Relaxed structures from a DFT study of the aqueous cleavage of the Al-O bond of [Al(OH)3-OSi(OH)3]⁻ (a cluster model of a silicate of Al) by HF2⁻; 3 further explicit waters

They can include metastable forms and fragments. Learned potentials proposed many of the starting structures.

The reactants' complex (1 Al, 2 F, 13 H, 10 O and 1 Si atoms, charge -2, singlet), relaxed in B3LYP-D4 in a continuum of water:
27
pbc="F F F"
O -0.488 1.199 -3.356
Si -0.57 0.852 -1.744
O 0.225 2.026 -0.908
O -2.178 0.93 -1.445
O 0.043 -0.595 -1.399
Al 0.371 -1.655 -0.055
O 0.673 -0.579 1.398
O 1.858 -2.512 -0.406
O -1.062 -2.611 0.27
F 2.121 1.306 0.654
F -1.267 0.416 2.523
O -2.893 -0.568 0.691
O 3.673 -0.39 -0.728
O -1.216 2.847 1.424
H 0.385 1.407 -3.719
H 1.007 1.759 -0.336
H -2.494 0.399 -0.662
H -0.147 -0.175 1.896
H 2.182 -3.155 0.239
H -1.035 -3.276 0.972
H 1.303 0.201 1.181
H -2.375 -0.15 1.427
H -2.38 -1.394 0.518
H 3.117 -1.198 -0.65
H 3.153 0.288 -0.234
H -1.246 1.965 1.869
H -0.759 2.662 0.579

The products' complex (1 Al, 2 F, 13 H, 10 O and 1 Si atoms, charge -2, singlet), relaxed in B3LYP-D4 in a continuum of water:
27
pbc="F F F"
O 0.817 0.877 2.148
Si -0.546 0.006 2.394
O -1.889 0.82 1.944
O -0.749 -0.212 4.012
O -0.456 -1.433 1.624
Al -0.378 1.744 -1.444
O 0.928 1.99 -0.265
O 0.136 0.684 -2.754
O -1.796 1.038 -0.689
F 1.496 -2.057 0.201
F -0.81 3.3 -2.033
O 0.225 -1.986 -2.114
O 2.943 0.04 -0.518
O -2.11 -1.78 -0.652
H 0.897 1.313 1.252
H -1.926 0.994 0.955
H -0.132 -0.803 4.468
H 1.303 2.88 -0.2
H 0.965 0.905 -3.201
H -1.964 0.082 -0.827
H 0.373 -1.671 1.075
H 0.235 -1.028 -2.362
H 0.748 -2.035 -1.272
H 2.283 0.766 -0.474
H 2.43 -0.758 -0.232
H -1.348 -1.948 -1.26
H -1.674 -1.73 0.226

An intermediate (1 Al, 2 F, 13 H, 10 O and 1 Si atoms, charge -2, singlet), relaxed in B3LYP-D4 in a continuum of water:
27
pbc="F F F"
O -2.421 -1.041 -0.525
Si -1.811 0.218 -1.379
O -1.752 1.585 -0.462
O -2.962 0.44 -2.539
O -0.364 -0.104 -1.993
Al 1.316 -0.522 -1.815
O -0.526 -1.871 1.174
O 1.572 -1.793 -0.61
O 2.152 0.95 -1.323
F 1.896 -1.085 -3.33
F 0.255 0.271 2.526
O 2.632 -0.766 1.783
O -2.277 1.119 2.36
O 0.622 2.087 0.63
H -1.784 -1.405 0.153
H -0.851 1.835 -0.099
H -2.874 1.218 -3.109
H 0.222 -1.941 0.532
H 1.869 -2.663 -0.91
H 1.245 1.693 -0.032
H -0.279 -1.085 1.727
H 2.351 -1.159 0.927
H 1.8 -0.364 2.127
H -2.306 1.302 1.401
H -1.351 0.8 2.495
H 0.546 1.415 1.355
H 3.08 0.868 -1.062

An intermediate (1 Al, 2 F, 13 H, 10 O and 1 Si atoms, charge -2, singlet), relaxed in B3LYP-D4 in a continuum of water:
27
pbc="F F F"
O -0.332 1.654 -1.128
Si 1.108 1.116 -0.514
O 2.098 0.872 -1.801
O 1.757 2.316 0.435
O 0.959 -0.171 0.405
Al -0.184 -1.425 0.988
O -2.14 1.64 0.891
O 0.473 -2.99 1.573
O -1.955 -1.046 0.899
F -0.153 -0.719 2.696
F -0.271 -2.18 -0.74
O -1.516 -0.542 -2.532
O 1.817 -1.792 -2.356
O -0.004 1.93 2.769
H -1.051 1.745 -0.444
H -1.521 1.886 1.613
H 1.791 3.214 0.071
H -1.174 0.299 -2.167
H 0.651 -2.976 2.523
H 0.674 2.166 2.108
H -2.145 0.64 0.92
H 2.074 -0.066 -2.123
H -1.128 -1.21 -1.926
H 1.49 -1.99 -3.246
H -0.009 0.939 2.773
H 1.054 -1.982 -1.755
H -2.361 -1.329 0.069
